Relaxed structures: Fm-3m HfN(100) on I41/a CaWO4(001)

5 cells of HfN(100) on 2 of CaWO4(001), with [031] along [110]; the film is strained by +3.5% and +3.5% in the plane and −0.9% along its normal. The learned potential PET-MAD placed the film on the substrate, for up to three pairs of terminations. DFT then relaxed up to 6 Å on each side of the interface, with the rest of the substrate held and the rest of the film rigid, and the same atoms of each slab alone.

The interface (14 Ca, 30 Hf, 30 N, 56 O and 14 W atoms), relaxed in r2SCAN+rVV10:
144
Lattice="5.2217 5.2217 0 -5.2217 5.2217 0 0 0 46.08" pbc="T T F"
O -0.893 1.166 6.931
O 0.888 4.069 6.931
O -0.893 6.388 6.931
O 0.888 9.291 6.931
W -0.005 0.004 7.916
Ca 2.607 2.612 7.94
W -0.005 5.226 7.916
Ca 2.607 7.833 7.94
O -1.293 4.314 8.815
O 3.929 4.314 8.815
O -3.935 6.133 8.818
O 1.287 6.133 8.818
O -1.254 1.751 9.729
O 1.252 3.473 9.732
O -1.254 6.973 9.729
O 1.252 8.695 9.732
W -0.001 2.611 10.679
Ca -2.612 5.222 10.67
Ca 2.609 5.222 10.67
W -0.001 7.832 10.679
O 0.816 1.363 11.658
O -0.818 3.86 11.658
O 0.816 6.584 11.658
O -0.818 9.082 11.658
O -3.429 3.871 12.543
O 1.793 3.87 12.543
O -1.793 6.573 12.543
O 3.429 6.573 12.543
Ca 0 0 13.521
W -2.611 2.611 13.521
W 2.611 2.611 13.521
Ca 0 5.222 13.521
O 1.351 1.793 14.499
O -1.351 3.429 14.499
O 1.351 7.014 14.499
O -1.351 8.651 14.499
O -3.871 4.404 15.357
O 1.351 4.404 15.357
O -1.351 6.04 15.357
O 3.87 6.04 15.357
Ca 0 2.611 16.335
W -2.611 5.222 16.335
W 2.611 5.222 16.335
Ca 0 7.833 16.335
O -1.793 3.962 17.313
O 3.429 3.962 17.313
O -3.429 6.481 17.313
O 1.793 6.481 17.313
O -0.818 1.26 18.172
O 0.818 3.962 18.172
O -0.818 6.481 18.172
O 0.818 9.184 18.172
W 0 0 19.15
Ca -2.611 2.611 19.15
Ca 2.611 2.611 19.15
W 0 5.222 19.15
O -1.26 4.404 20.128
O 3.962 4.403 20.128
O -3.962 6.04 20.128
O 1.26 6.04 20.128
O -1.241 6.997 20.912
O -1.235 1.744 20.957
O 1.27 3.42 21.012
O 1.262 8.627 21.176
W -0.002 2.576 21.948
Ca -2.594 5.282 21.89
W -0.013 7.688 22.024
Ca 2.688 5.25 22.055
O -0.986 3.761 22.846
O 0.757 1.287 22.942
O 0.882 6.419 22.852
O -0.745 9.007 23.099
O -1.564 6.673 23.576
O 1.749 3.808 23.778
O 3.285 6.317 24.239
Ca -0.24 4.911 24.643
W -2.096 8.179 24.552
Ca 0.336 0.579 25.143
O 3.938 4.085 25.707
W 2.686 7.112 25.728
O -0.74 2.938 25.782
O -3.413 3.847 25.825
O 0.815 6.466 25.791
O -2.913 7.132 25.795
Hf 3.596 5.072 27.679
N 0.544 0.86 27.833
Hf -0.432 3.016 27.786
Hf -3.645 4.051 27.785
Hf 0.544 6.149 27.811
N 1.57 4.031 27.881
N -1.496 5.134 27.892
Hf -2.55 7.148 27.895
N 2.612 7.285 27.907
N -0.498 8.165 27.977
N -0.498 3.019 30.043
N 3.677 5.089 29.976
Hf 0.5 0.899 30.096
Hf 1.621 4.045 30.111
N -3.617 4.052 30.072
Hf -1.516 5.091 30.12
N 0.541 6.14 30.054
N -2.59 7.151 30.055
Hf 2.642 7.153 30.082
Hf -0.509 8.258 30.137
Hf -0.498 2.963 32.307
Hf -3.658 4.073 32.319
Hf 3.68 5.088 32.311
Hf 0.564 6.134 32.314
Hf -2.581 7.207 32.301
N 2.624 7.204 32.344
N 0.558 0.917 32.356
N 1.576 4.05 32.365
N -1.547 5.084 32.367
N -0.479 8.214 32.385
Hf 0.547 0.916 34.568
N -0.498 3.004 34.568
N -3.631 4.049 34.568
Hf 1.591 4.049 34.568
Hf -1.542 5.093 34.568
N 3.68 5.093 34.568
N 0.547 6.137 34.568
N -2.586 7.182 34.568
Hf 2.635 7.182 34.568
Hf -0.498 8.226 34.568
N 0.548 0.913 36.825
Hf -0.499 3.003 36.798
Hf -3.632 4.047 36.798
N 1.593 4.046 36.825
N -1.54 5.091 36.825
Hf 3.679 5.091 36.798
Hf 0.546 6.136 36.798
Hf -2.587 7.18 36.798
N 2.637 7.179 36.825
N -0.496 8.224 36.825
Hf 0.548 0.914 38.929
Hf 1.593 4.047 38.929
Hf -1.54 5.091 38.929
Hf 2.637 7.179 38.929
Hf -0.496 8.224 38.929
N -0.495 3.001 39.1
N -3.628 4.046 39.1
N 3.683 5.09 39.1
N 0.549 6.134 39.1
N -2.584 7.179 39.1

The strained slab of Fm-3m HfN(100) alone (30 Hf and 30 N atoms), relaxed in r2SCAN+rVV10:
60
Lattice="5.2217 5.2217 0 -5.2217 5.2217 0 0 0 25.6" pbc="T T F"
N 0.538 0.872 7.188
N 1.582 4.005 7.188
N -1.551 5.049 7.188
N 2.626 7.138 7.188
N -0.507 8.182 7.188
Hf -0.507 2.961 7.332
Hf -3.64 4.005 7.332
Hf 3.671 5.049 7.332
Hf 0.538 6.094 7.332
Hf -2.595 7.138 7.332
N -0.507 2.961 9.405
N -3.64 4.006 9.405
N 3.67 5.05 9.405
N 0.537 6.094 9.405
N -2.596 7.139 9.405
Hf 0.537 0.873 9.501
Hf 1.582 4.006 9.501
Hf -1.551 5.05 9.501
Hf 2.626 7.139 9.501
Hf -0.507 8.183 9.501
N 0.537 0.874 11.735
Hf -0.507 2.962 11.658
Hf -3.64 4.007 11.658
N 1.581 4.007 11.735
N -1.552 5.051 11.735
Hf 3.67 5.051 11.658
Hf 0.537 6.095 11.658
Hf -2.596 7.14 11.658
N 2.626 7.14 11.735
N -0.507 8.184 11.735
Hf 0.537 0.874 13.912
N -0.507 2.963 13.912
N -3.64 4.007 13.912
Hf 1.581 4.007 13.912
Hf -1.552 5.051 13.912
N 3.67 5.051 13.912
N 0.537 6.096 13.912
N -2.596 7.14 13.912
Hf 2.626 7.14 13.912
Hf -0.507 8.184 13.912
Hf -0.508 2.961 16.142
Hf -3.641 4.005 16.142
Hf 3.669 5.05 16.142
Hf 0.536 6.094 16.142
Hf -2.597 7.138 16.142
N 0.539 0.872 16.169
N 1.583 4.005 16.169
N -1.55 5.049 16.169
N 2.627 7.138 16.169
N -0.506 8.182 16.169
Hf 0.539 0.872 18.273
Hf 1.583 4.005 18.273
Hf -1.55 5.049 18.273
Hf 2.628 7.138 18.273
Hf -0.505 8.182 18.273
N -0.504 2.96 18.444
N -3.637 4.004 18.444
N 3.673 5.048 18.444
N 0.54 6.093 18.444
N -2.593 7.137 18.444
